Relaxed structures from a DFT study of a vacancy of Ga in GaAs (F-43m)

They can include metastable forms and reference structures, such as a clean host or a free molecule. Learned potentials proposed many of the starting structures, and made any amorphous part.

A periodic cell (As128Ga127, charge -1, net moment 2 μB), relaxed in r2SCAN:
255
Lattice="-11.3357 11.3357 11.3357 11.3357 -11.3357 11.3357 11.3357 11.3357 -11.3357" pbc="T T T"
As 12.672 9.994 -9.984
As 10.051 12.556 -10.048
Ga 11.342 8.554 -8.529
Ga 8.544 11.413 -8.54
As 7.086 7.09 -7.084
As 12.748 7.103 -7.094
As 9.901 9.931 -7.092
As 7.081 12.753 -7.079
Ga 5.671 5.672 -5.67
Ga 11.335 5.679 -5.674
Ga 8.507 8.512 -5.673
Ga 5.669 11.339 -5.667
Ga 11.335 11.333 -5.684
As 7.089 4.254 -4.252
As 12.754 4.256 -4.254
As 9.919 7.089 -4.251
As 4.251 7.084 -4.249
As 7.083 9.919 -4.248
As 4.248 12.754 -4.246
Ga 5.663 2.84 -2.839
Ga 11.335 2.836 -2.835
Ga 17.017 2.825 -2.822
Ga 2.838 5.655 -2.836
Ga 8.503 5.67 -2.835
Ga 14.173 5.667 -2.832
Ga 5.668 8.501 -2.834
Ga 11.339 8.503 -2.835
Ga 2.832 11.336 -2.831
Ga 8.504 11.339 -2.837
Ga 5.667 14.173 -2.832
Ga 2.83 17.016 -2.829
As 7.078 1.416 -1.416
As 12.754 1.418 -1.418
As 18.438 1.42 -1.404
As 4.236 4.231 -1.413
As 15.591 4.248 -1.415
As 9.918 4.25 -1.416
As 1.415 7.07 -1.414
As 7.08 7.079 -1.416
As 12.754 7.084 -1.415
As 4.248 9.916 -1.415
As 9.918 9.918 -1.417
As 1.416 12.755 -1.415
As 7.084 12.753 -1.416
As 4.249 15.592 -1.416
As 1.419 18.438 -1.417
Ga 2.759 2.753 -0.084
Ga 5.649 -0.002 0.001
Ga 11.336 0 0.001
Ga 8.497 2.83 -0.002
Ga 14.175 2.831 0.004
Ga 0.001 5.634 0.001
Ga 5.655 5.653 -0.006
Ga 11.336 5.666 0.001
Ga 2.83 8.491 -0.002
Ga 8.499 8.498 -0.001
Ga 0.001 11.335 0.001
Ga 5.666 11.334 0
Ga 2.832 14.176 0.003
Ga -0.001 17.027 0.001
Ga 19.917 2.751 0.062
As 7.083 -1.414 1.417
As 12.754 -1.417 1.419
As 18.431 -1.404 1.437
As 4.229 1.422 1.401
As 9.918 1.418 1.42
As 15.594 1.416 1.417
As 1.41 4.203 1.402
As 7.08 4.247 1.417
As 12.754 4.251 1.419
As -1.413 7.071 1.415
As 4.243 7.072 1.417
As 9.918 7.084 1.417
As 1.417 9.914 1.418
As 7.082 9.915 1.417
As -1.414 12.755 1.416
As 4.25 12.754 1.418
As 1.415 15.596 1.415
As -1.419 18.436 1.422
Ga 5.663 -2.829 2.833
Ga 11.339 -2.837 2.838
Ga 17.011 -2.823 2.83
Ga 2.794 -0.007 2.794
Ga 8.5 -0.003 2.837
Ga 14.175 0.003 2.834
Ga -0.061 2.751 2.757
Ga 5.652 2.823 2.821
Ga 11.337 2.836 2.838
Ga 17.013 2.836 2.837
Ga 2.815 5.636 2.814
Ga -2.833 5.653 2.835
Ga 8.499 5.666 2.833
Ga 14.17 5.67 2.838
Ga -0.003 8.492 2.831
Ga 5.662 8.494 2.832
Ga 11.333 8.502 2.837
Ga -2.831 11.336 2.832
Ga 2.835 11.334 2.835
Ga 8.5 11.333 2.836
Ga 0.003 14.176 2.832
Ga 5.668 14.171 2.837
Ga -2.83 17.015 2.831
Ga 2.831 17.02 2.831
As 4.238 -1.412 4.238
As 1.406 1.42 4.235
As 7.081 1.419 4.248
As -1.411 4.224 4.229
As 4.247 4.245 4.247
As -4.248 7.081 4.25
As 1.417 7.071 4.243
As -1.416 9.916 4.249
As -4.246 12.754 4.247
As -1.415 15.591 4.249
As 4.25 15.593 4.25
As 7.084 -4.251 4.253
As 12.753 -4.256 4.257
As 9.92 -1.42 4.255
As 15.586 -1.417 4.254
As 12.753 1.417 4.253
As 9.919 4.258 4.257
As 15.587 4.253 4.252
As 7.085 7.085 4.253
As 12.755 7.091 4.254
As 4.254 9.916 4.254
As 9.92 9.922 4.253
As 1.418 12.754 4.251
As 7.088 12.755 4.255
Ga 5.673 -5.671 5.673
Ga 11.344 -5.683 5.682
Ga 2.834 -2.83 5.664
Ga 8.506 -2.842 5.675
Ga 14.171 -2.835 5.669
Ga 5.661 0 5.661
Ga 11.337 -0.002 5.671
Ga -2.836 2.837 5.661
Ga 2.824 2.825 5.656
Ga 8.5 2.836 5.669
Ga 14.17 2.837 5.671
Ga -0.004 5.649 5.652
Ga -5.67 5.672 5.671
Ga 5.664 5.664 5.664
Ga 11.337 5.682 5.678
Ga -2.835 8.501 5.669
Ga 2.832 8.494 5.663
Ga 8.504 8.506 5.674
Ga -5.667 11.341 5.668
Ga -0.001 11.334 5.667
Ga 5.676 11.336 5.676
Ga 11.336 11.333 5.687
Ga -2.832 14.173 5.666
Ga 2.836 14.171 5.668
As 7.091 -7.091 7.09
As 4.253 -4.251 7.085
As 9.92 -4.264 7.094
As 1.417 -1.414 7.084
As 7.082 -1.42 7.083
As 12.752 -1.42 7.089
As -1.416 1.417 7.08
As 4.25 1.419 7.083
As 9.919 1.418 7.086
As 1.417 4.248 7.082
As -4.251 4.253 7.087
As 7.087 4.257 7.087
As 12.753 4.256 7.088
As -7.085 7.091 7.086
As -1.416 7.077 7.078
As 4.253 7.085 7.085
As 9.925 7.108 7.101
As -4.251 9.919 7.084
As 1.417 9.915 7.082
As 7.099 9.924 7.099
As -7.077 12.755 7.079
As -1.417 12.752 7.085
As 4.255 12.754 7.087
Ga 8.523 -5.699 8.522
Ga 5.675 -2.842 8.506
Ga 11.34 -2.844 8.507
Ga 2.837 -0.003 8.501
Ga 8.502 -0.002 8.502
Ga -0.002 2.831 8.498
Ga 5.669 2.836 8.501
Ga 11.334 2.84 8.504
Ga -2.837 5.671 8.503
Ga 2.834 5.667 8.5
Ga 8.506 5.684 8.506
Ga -5.679 8.516 8.51
Ga -0.001 8.497 8.498
Ga 5.675 8.506 8.504
Ga 11.336 8.56 8.537
Ga -2.839 11.338 8.504
Ga 2.836 11.333 8.5
Ga 8.542 11.332 8.54
Ga -8.546 11.436 8.547
As 9.935 -7.131 9.926
As 7.095 -4.264 9.92
As 4.255 -1.42 9.92
As 9.919 -1.422 9.919
As 1.419 1.418 9.919
As 7.086 1.418 9.919
As -1.418 4.251 9.919
As 4.256 4.256 9.919
As 9.921 4.26 9.921
As -4.254 7.091 9.918
As 1.417 7.084 9.918
As 7.097 7.103 9.925
As -7.101 9.94 9.901
As -1.418 9.917 9.918
As 4.254 9.921 9.92
As 9.982 9.988 9.994
As -10.062 12.559 10.062
Ga 5.686 -5.687 11.342
Ga 2.84 -2.839 11.339
Ga 8.506 -2.843 11.34
Ga 0.001 0 11.337
Ga 5.671 -0.001 11.338
Ga -2.837 2.837 11.336
Ga 2.837 2.836 11.338
Ga 8.505 2.84 11.334
Ga -5.678 5.683 11.335
Ga 0.001 5.666 11.337
Ga 5.676 5.679 11.337
Ga -2.836 8.503 11.34
Ga 2.837 8.503 11.334
Ga -8.538 8.563 11.34
Ga 8.531 8.553 11.335
Ga 5.686 11.332 11.337
As 7.109 -7.112 12.748
As -7.101 7.109 12.748
As 4.26 -4.259 12.753
As 1.419 -1.418 12.755
As 7.088 -1.42 12.753
As -1.419 1.418 12.755
As 4.253 1.417 12.754
As -4.257 4.259 12.754
As 1.418 4.25 12.755
As 7.088 4.255 12.753
As -1.416 7.084 12.755
As 4.253 7.089 12.754
Ga 5.669 -2.835 14.172
Ga 2.833 0.003 14.176
Ga 0.003 2.83 14.176
Ga 5.671 2.838 14.169
Ga -2.832 5.666 14.174
Ga 2.837 5.67 14.17
As 4.253 -1.417 15.588
As 1.417 1.416 15.595
As -1.416 4.248 15.592
As 4.254 4.254 15.584
Ga 2.828 -2.82 17.014
Ga -2.82 2.824 17.018
Ga 2.84 2.839 17.01
As 1.437 -1.396 18.437
As -1.4 1.424 18.441
As 1.416 4.232 18.437
Ga 0.086 2.754 19.912

A periodic cell (As128Ga127, charge -2, net moment 1 μB), relaxed in HSE06:
255
Lattice="-11.3671 11.3671 11.3671 11.3671 -11.3671 11.3671 11.3671 11.3671 -11.3671" pbc="T T T"
Ga 11.333 8.552 -8.552
As 12.779 7.121 -7.121
As 9.922 9.971 -7.122
Ga 5.689 5.691 -5.691
Ga 11.368 5.691 -5.691
Ga 8.532 8.539 -5.698
As 7.106 4.265 -4.266
As 12.791 4.266 -4.266
As 4.263 7.106 -4.266
As 9.946 7.11 -4.267
As 7.104 9.949 -4.266
As 4.261 12.789 -4.262
Ga 5.671 2.848 -2.848
Ga 11.369 2.842 -2.842
Ga 17.086 2.816 -2.816
Ga 8.526 5.687 -2.847
Ga 14.218 5.678 -2.838
Ga 5.685 8.527 -2.846
Ga 11.371 8.525 -2.845
Ga 2.841 11.368 -2.841
Ga 8.528 11.371 -2.85
Ga 5.68 14.214 -2.841
As 7.093 1.421 -1.421
As 12.792 1.421 -1.421
As 18.518 1.407 -1.407
As 4.257 4.26 -1.419
As 9.945 4.263 -1.422
As 15.643 4.255 -1.421
As 1.418 7.092 -1.42
As 7.105 7.106 -1.422
As 12.791 7.102 -1.421
As 4.261 9.945 -1.42
As 9.947 9.947 -1.423
As 1.419 12.79 -1.42
As 7.104 12.788 -1.422
As 4.257 15.634 -1.421
As 1.287 1.241 -1.241
Ga 2.768 2.786 -0.097
Ga 5.659 -0.002 0.002
Ga 11.368 0 0
Ga 17.085 -0.002 0.002
Ga 8.517 2.839 -0.004
Ga 14.219 2.839 0.004
Ga 0.001 5.649 0.002
Ga 5.675 5.679 -0.009
Ga 11.367 5.683 0.002
Ga 2.838 8.516 -0.005
Ga 8.525 8.526 -0.001
Ga 0 11.365 0
Ga 5.684 11.365 0
Ga 2.842 14.212 0.004
Ga 0.002 17.075 0.002
As -1.241 1.241 1.287
As 1.41 -1.41 1.41
As 7.1 -1.419 1.419
As 12.792 -1.421 1.421
As 18.508 -1.415 1.415
As 4.245 1.445 1.396
As 9.944 1.42 1.42
As 15.641 1.42 1.419
As 1.415 4.226 1.415
As 7.101 4.263 1.418
As 12.79 4.262 1.422
As -1.42 7.092 1.419
As 4.256 7.097 1.42
As 9.946 7.105 1.422
As 1.421 9.942 1.421
As 7.104 9.945 1.423
As -1.42 12.79 1.42
As 4.265 12.788 1.424
As 1.418 15.634 1.419
Ga 5.674 -2.838 2.838
Ga 11.372 -2.845 2.845
Ga 17.076 -2.819 2.819
Ga 2.815 0.034 2.815
Ga 8.522 -0.004 2.842
Ga 14.218 0.005 2.838
Ga 19.947 0.097 2.768
Ga -0.098 2.786 2.768
Ga 5.668 2.835 2.827
Ga 11.365 2.841 2.841
Ga 17.061 2.848 2.845
Ga 2.819 5.658 2.819
Ga 8.52 5.682 2.84
Ga 14.206 5.689 2.849
Ga -0.005 8.515 2.838
Ga 5.677 8.518 2.839
Ga -2.842 11.368 2.841
Ga 2.845 11.362 2.845
Ga 0.004 14.212 2.842
Ga 2.838 17.059 2.838
Ga 11.362 8.529 2.851
Ga 8.527 11.363 2.852
Ga 5.689 14.205 2.851
As 4.246 -1.412 4.246
As 1.396 1.445 4.245
As 7.1 -4.263 4.263
As 12.788 -4.269 4.269
As 18.474 -4.256 4.256
As 9.946 -1.424 4.265
As 15.637 -1.42 4.257
As 7.099 1.421 4.257
As 12.789 1.42 4.261
As 18.473 1.419 4.258
As -1.419 4.26 4.258
As 4.256 4.26 4.256
As 9.945 4.262 4.261
As 15.628 4.265 4.264
As -4.266 7.106 4.264
As 1.42 7.097 4.257
As 7.101 7.103 4.261
As 12.787 7.11 4.27
As -1.421 9.945 4.261
As 4.269 9.946 4.269
As 9.947 9.948 4.274
As -4.262 12.789 4.261
As 1.424 12.788 4.265
As 7.112 12.788 4.276
As -1.422 15.634 4.257
As 4.263 15.634 4.263
Ga 5.693 -5.693 5.693
Ga 11.378 -5.702 5.702
Ga 8.528 -2.852 5.689
Ga 2.838 -2.838 5.675
Ga 14.216 -2.839 5.677
Ga 0.002 -0.002 5.659
Ga 5.676 -0.001 5.676
Ga 11.369 -0.001 5.684
Ga 17.055 0.009 5.676
Ga -2.849 2.848 5.671
Ga 2.827 2.835 5.669
Ga 8.52 2.84 5.68
Ga 14.207 2.846 5.685
Ga -5.691 5.691 5.689
Ga -0.009 5.679 5.676
Ga 5.676 5.678 5.676
Ga 11.358 5.691 5.688
Ga -2.847 8.527 5.685
Ga 2.839 8.518 5.677
Ga 8.519 8.522 5.694
Ga 0 11.365 5.684
Ga 5.702 11.356 5.702
Ga -2.841 14.214 5.68
Ga 2.851 14.205 5.689
As 7.114 -7.114 7.114
As 12.781 -7.129 7.129
As 4.263 -4.263 7.1
As 9.946 -4.276 7.112
As 1.418 -1.419 7.1
As 7.101 -1.424 7.101
As 12.789 -1.424 7.104
As -1.422 1.421 7.093
As 4.257 1.421 7.1
As 9.945 1.421 7.104
As -4.266 4.266 7.106
As 1.418 4.263 7.101
As 7.101 4.261 7.101
As 12.785 4.266 7.104
As -1.422 7.106 7.105
As 4.261 7.103 7.101
As 9.948 7.109 7.106
As -4.266 9.949 7.104
As 1.423 9.945 7.104
As 7.128 9.953 7.129
As -1.422 12.788 7.104
As 4.275 12.788 7.112
Ga 14.212 -5.694 8.519
Ga 5.689 -2.851 8.529
Ga 11.371 -2.852 8.527
Ga 2.842 -0.004 8.522
Ga 8.524 -0.002 8.525
Ga -0.004 2.839 8.517
Ga 5.68 2.84 8.52
Ga 11.363 2.85 8.528
Ga -2.847 5.687 8.527
Ga 2.84 5.682 8.521
Ga 8.518 5.696 8.519
Ga 14.194 5.698 8.532
Ga -5.699 8.539 8.532
Ga -0.002 8.526 8.526
Ga 5.694 8.522 8.519
Ga -2.85 11.371 8.528
Ga 2.852 11.363 8.527
Ga 11.453 -8.619 8.619
Ga 8.551 -5.719 8.551
Ga 11.269 8.599 8.58
Ga 8.618 11.281 8.619
As 7.112 -4.276 9.946
As 4.265 -1.424 9.946
As 9.945 -1.426 9.946
As 1.419 1.419 9.944
As 7.104 1.421 9.946
As -1.422 4.263 9.945
As 4.261 4.262 9.945
As 9.946 4.274 9.946
As -4.268 7.11 9.946
As 1.422 7.105 9.947
As 7.106 7.109 9.948
As 12.763 7.122 9.922
As -1.423 9.947 9.947
As 4.274 9.948 9.947
As -7.122 9.971 9.922
As 9.96 -7.152 9.96
As 10.126 10.08 10.126
Ga -8.552 8.552 11.333
Ga 8.58 8.599 11.27
Ga 5.702 -5.702 11.378
Ga 8.527 -2.852 11.371
Ga 2.845 -2.845 11.372
Ga 0 0 11.369
Ga 5.684 -0.001 11.369
Ga -2.843 2.842 11.369
Ga 2.841 2.841 11.366
Ga 8.528 2.85 11.363
Ga -5.691 5.691 11.368
Ga 0.001 5.683 11.367
Ga 5.688 5.691 11.358
Ga -2.846 8.525 11.371
Ga 2.851 8.529 11.362
Ga 8.619 -8.619 11.453
As 7.128 -7.129 12.781
As 4.269 -4.269 12.788
As 1.421 -1.421 12.792
As 7.104 -1.424 12.789
As -1.422 1.421 12.792
As 4.261 1.42 12.789
As -4.266 4.266 12.791
As 1.422 4.263 12.791
As 7.104 4.266 12.785
As -7.121 7.121 12.779
As -1.421 7.102 12.791
As 4.27 7.11 12.787
As 9.922 7.122 12.763
Ga 8.519 -5.694 14.212
Ga 5.677 -2.839 14.216
Ga 2.838 0.005 14.218
Ga 0.004 2.839 14.219
Ga 5.685 2.846 14.207
Ga -2.839 5.678 14.218
Ga 2.849 5.689 14.206
Ga 8.532 5.698 14.194
As 4.256 -1.42 15.637
As 1.418 1.42 15.642
As -1.421 4.255 15.643
As 4.264 4.265 15.628
Ga 2.819 -2.819 17.076
Ga 0.001 -0.002 17.085
Ga 5.675 0.009 17.055
Ga -2.816 2.816 17.086
Ga 2.845 2.848 17.061
As 4.256 -4.256 18.474
As 1.415 -1.415 18.508
As -1.407 1.407 18.519
As 4.257 1.419 18.474
Ga 2.768 0.097 19.948

A periodic cell (As128Ga127, charge -3), relaxed in HSE06:
255
Lattice="-11.3671 11.3671 11.3671 11.3671 -11.3671 11.3671 11.3671 11.3671 -11.3671" pbc="T T T"
Ga 11.458 8.603 -8.603
Ga 8.602 11.459 -8.603
As 7.114 7.114 -7.114
As 12.782 7.115 -7.115
As 9.954 9.954 -7.147
As 7.115 12.782 -7.115
Ga 5.695 5.696 -5.695
Ga 11.38 5.694 -5.693
Ga 8.551 8.551 -5.716
Ga 5.693 11.38 -5.693
As 7.106 4.267 -4.266
As 12.79 4.262 -4.262
As 4.266 7.107 -4.266
As 9.948 7.111 -4.273
As 7.111 9.948 -4.273
As 4.262 12.79 -4.262
Ga 8.53 5.691 -2.852
Ga 5.69 8.53 -2.852
Ga 11.373 8.528 -2.853
Ga 8.528 11.373 -2.853
Ga 5.671 2.848 -2.848
Ga 11.371 2.841 -2.841
Ga 17.083 2.816 -2.816
Ga 2.848 5.671 -2.848
Ga 14.219 5.677 -2.837
Ga 2.841 11.371 -2.841
Ga 5.677 14.219 -2.837
Ga 2.816 17.083 -2.816
As 7.09 1.42 -1.42
As 12.793 1.42 -1.42
As 18.514 1.413 -1.413
As 4.252 4.253 -1.415
As 9.945 4.263 -1.422
As 15.64 4.256 -1.419
As 1.42 7.091 -1.42
As 7.105 7.105 -1.423
As 12.79 7.104 -1.422
As 4.263 9.945 -1.422
As 9.948 9.948 -1.426
As 1.42 12.793 -1.42
As 7.104 12.79 -1.422
As 4.256 15.64 -1.419
As 1.413 18.514 -1.413
As 1.259 1.259 -1.259
Ga 2.764 2.765 -0.091
Ga 5.642 0 0
Ga 11.367 0 0
Ga 17.092 0 0
Ga 8.514 2.839 -0.006
Ga 14.22 2.839 0.006
Ga 0 5.642 0
Ga 5.674 5.674 -0.013
Ga 11.367 5.684 0
Ga 2.839 8.514 -0.006
Ga 8.526 8.526 -0.004
Ga 0 11.367 0
Ga 5.683 11.367 0
Ga 2.839 14.22 0.006
Ga 0 17.092 0
As 1.259 -1.259 1.259
As -1.259 1.259 1.259
As 7.09 -1.419 1.42
As 12.793 -1.419 1.419
As 18.514 -1.413 1.413
As 4.22 1.413 1.413
As 9.942 1.42 1.42
As 15.644 1.42 1.42
As 1.413 4.22 1.413
As 7.094 4.256 1.419
As 12.79 4.263 1.422
As -1.42 7.091 1.42
As 4.256 7.094 1.419
As 9.945 7.104 1.422
As 1.42 9.942 1.42
As 7.104 9.945 1.422
As -1.42 12.793 1.419
As 4.263 12.79 1.422
As 1.42 15.644 1.42
As -1.413 18.514 1.413
Ga 5.671 -2.848 2.848
Ga 11.371 -2.841 2.841
Ga 17.083 -2.816 2.816
Ga 2.765 -0.091 2.765
Ga 8.514 -0.006 2.839
Ga 14.22 0.006 2.839
Ga -0.092 2.765 2.765
Ga 5.651 2.816 2.816
Ga 11.363 2.841 2.841
Ga 17.063 2.848 2.848
Ga -2.848 5.671 2.848
Ga 2.816 5.651 2.816
Ga 8.516 5.677 2.837
Ga -0.006 8.514 2.839
Ga 5.677 8.516 2.837
Ga -2.841 11.371 2.841
Ga 2.841 11.364 2.841
Ga 0.006 14.22 2.839
Ga -2.816 17.083 2.816
Ga 2.848 17.064 2.848
Ga 14.204 5.691 2.852
Ga 11.361 8.528 2.853
Ga 8.528 11.361 2.853
Ga 5.69 14.205 2.852
As 1.413 1.413 4.22
As 7.106 -4.266 4.266
As 12.79 -4.262 4.262
As 4.252 -1.415 4.253
As 9.945 -1.422 4.263
As 15.64 -1.419 4.256
As 7.094 1.419 4.256
As 12.79 1.423 4.263
As -1.415 4.253 4.252
As 4.253 4.253 4.253
As 9.944 4.262 4.262
As 15.628 4.267 4.266
As -4.266 7.107 4.266
As 1.419 7.094 4.256
As 7.101 7.101 4.261
As 12.786 7.111 4.273
As -1.422 9.945 4.263
As 4.262 9.944 4.262
As 9.947 9.948 4.277
As -4.262 12.79 4.262
As 1.422 12.79 4.263
As 7.111 12.786 4.273
As -1.419 15.64 4.256
As 4.266 15.628 4.267
Ga 0 0 5.642
Ga 5.695 -5.695 5.695
Ga 11.38 -5.693 5.693
Ga 8.53 -2.851 5.69
Ga 2.848 -2.848 5.671
Ga 14.219 -2.837 5.677
Ga 5.674 -0.013 5.674
Ga 11.367 0 5.684
Ga -2.848 2.848 5.671
Ga 2.816 2.816 5.651
Ga 8.516 2.838 5.677
Ga 14.204 2.852 5.69
Ga -5.695 5.696 5.695
Ga -0.013 5.674 5.674
Ga 5.672 5.672 5.672
Ga 11.354 5.694 5.693
Ga -2.852 8.53 5.69
Ga 2.837 8.516 5.677
Ga 8.519 8.519 5.696
Ga -5.693 11.38 5.693
Ga 0 11.367 5.683
Ga 5.693 11.354 5.693
Ga -2.837 14.219 5.677
Ga 2.852 14.205 5.69
As 7.114 -7.114 7.114
As 12.782 -7.114 7.115
As 4.267 -4.266 7.106
As 9.948 -4.273 7.111
As 1.42 -1.419 7.09
As 7.105 -1.423 7.105
As 12.789 -1.422 7.104
As -1.42 1.42 7.09
As 4.256 1.419 7.094
As 9.945 1.423 7.104
As -4.267 4.267 7.106
As 1.419 4.256 7.094
As 7.101 4.261 7.101
As 12.786 4.273 7.111
As -7.114 7.115 7.114
As -1.423 7.105 7.105
As 4.261 7.101 7.101
As 9.952 7.115 7.115
As -4.273 9.948 7.111
As 1.422 9.945 7.104
As 7.115 9.952 7.115
As -7.115 12.782 7.115
As -1.422 12.79 7.104
As 4.273 12.786 7.111
Ga 5.691 -2.851 8.53
Ga 11.373 -2.853 8.528
Ga 2.839 -0.006 8.514
Ga 8.526 -0.004 8.526
Ga -0.006 2.839 8.514
Ga 5.677 2.838 8.516
Ga 11.361 2.853 8.528
Ga -2.852 5.691 8.53
Ga 2.837 5.677 8.515
Ga 8.519 5.697 8.519
Ga -0.004 8.526 8.526
Ga 5.696 8.519 8.519
Ga -2.853 11.373 8.528
Ga 2.853 11.361 8.528
Ga 11.459 -8.602 8.603
Ga 8.551 -5.716 8.551
Ga -5.716 8.551 8.551
Ga 11.276 8.603 8.602
Ga 8.603 11.276 8.603
Ga -8.603 11.459 8.603
As 7.111 -4.273 9.948
As 4.263 -1.422 9.945
As 9.948 -1.425 9.948
As 1.42 1.42 9.942
As 7.104 1.423 9.945
As -1.422 4.263 9.945
As 4.262 4.262 9.944
As 9.948 4.277 9.947
As -4.273 7.111 9.948
As 1.422 7.104 9.945
As -1.426 9.948 9.948
As 4.277 9.948 9.947
As 9.954 -7.147 9.954
As 7.115 7.115 9.952
As -7.147 9.954 9.954
As 10.108 10.108 10.108
Ga 8.602 8.603 11.275
Ga 5.693 -5.693 11.38
Ga 8.528 -2.853 11.373
Ga 2.841 -2.841 11.371
Ga 0 0 11.367
Ga 5.684 0 11.367
Ga -2.841 2.841 11.371
Ga 2.841 2.841 11.363
Ga 8.528 2.853 11.361
Ga -5.693 5.694 11.38
Ga 0 5.684 11.367
Ga 5.693 5.693 11.354
Ga -2.853 8.528 11.373
Ga 2.853 8.528 11.361
Ga 8.603 -8.602 11.458
Ga -8.603 8.603 11.459
As 7.115 -7.115 12.782
As 4.262 -4.262 12.79
As 1.42 -1.419 12.793
As 7.104 -1.422 12.789
As -1.42 1.42 12.793
As 4.263 1.423 12.79
As -4.262 4.262 12.79
As 1.422 4.263 12.789
As 7.111 4.273 12.786
As -7.115 7.115 12.782
As -1.423 7.104 12.789
As 4.273 7.111 12.786
Ga 5.677 -2.837 14.219
Ga 2.839 0.006 14.22
Ga 0.006 2.839 14.22
Ga 5.69 2.852 14.204
Ga -2.837 5.677 14.219
Ga 2.852 5.691 14.204
As 4.256 -1.419 15.64
As 1.42 1.42 15.644
As -1.419 4.256 15.64
As 4.266 4.267 15.628
Ga 2.816 -2.816 17.083
Ga 0 0 17.092
Ga -2.816 2.816 17.083
Ga 2.848 2.848 17.063
As 1.413 -1.413 18.514
As -1.413 1.413 18.514
